Relaxed structures: Im-3m Na(100) on Fm-3m PbSe(100)

1 cell of Na(100) on 1 of PbSe(100), with [010] along [011]; the film is strained by +3.9% and +3.9% in the plane and −4.5% along its normal. The learned potential PET-MAD placed the film on the substrate, for up to three pairs of terminations. DFT then relaxed up to 6 Å on each side of the interface, with the rest of the substrate held and the rest of the film rigid, and the same atoms of each slab alone.

The strained slab of Im-3m Na(100) alone (Na6), relaxed in r2SCAN+rVV10:
6
Lattice="4.3452 0 0 0 4.3452 0 0 0 23.04" pbc="T T F"
Na 1.857 2.052 6.066
Na 4.027 4.22 8.146
Na 1.848 2.039 10.29
Na 4.014 4.2 12.486
Na 1.83 2.013 14.473
Na 4.003 4.19 16.468
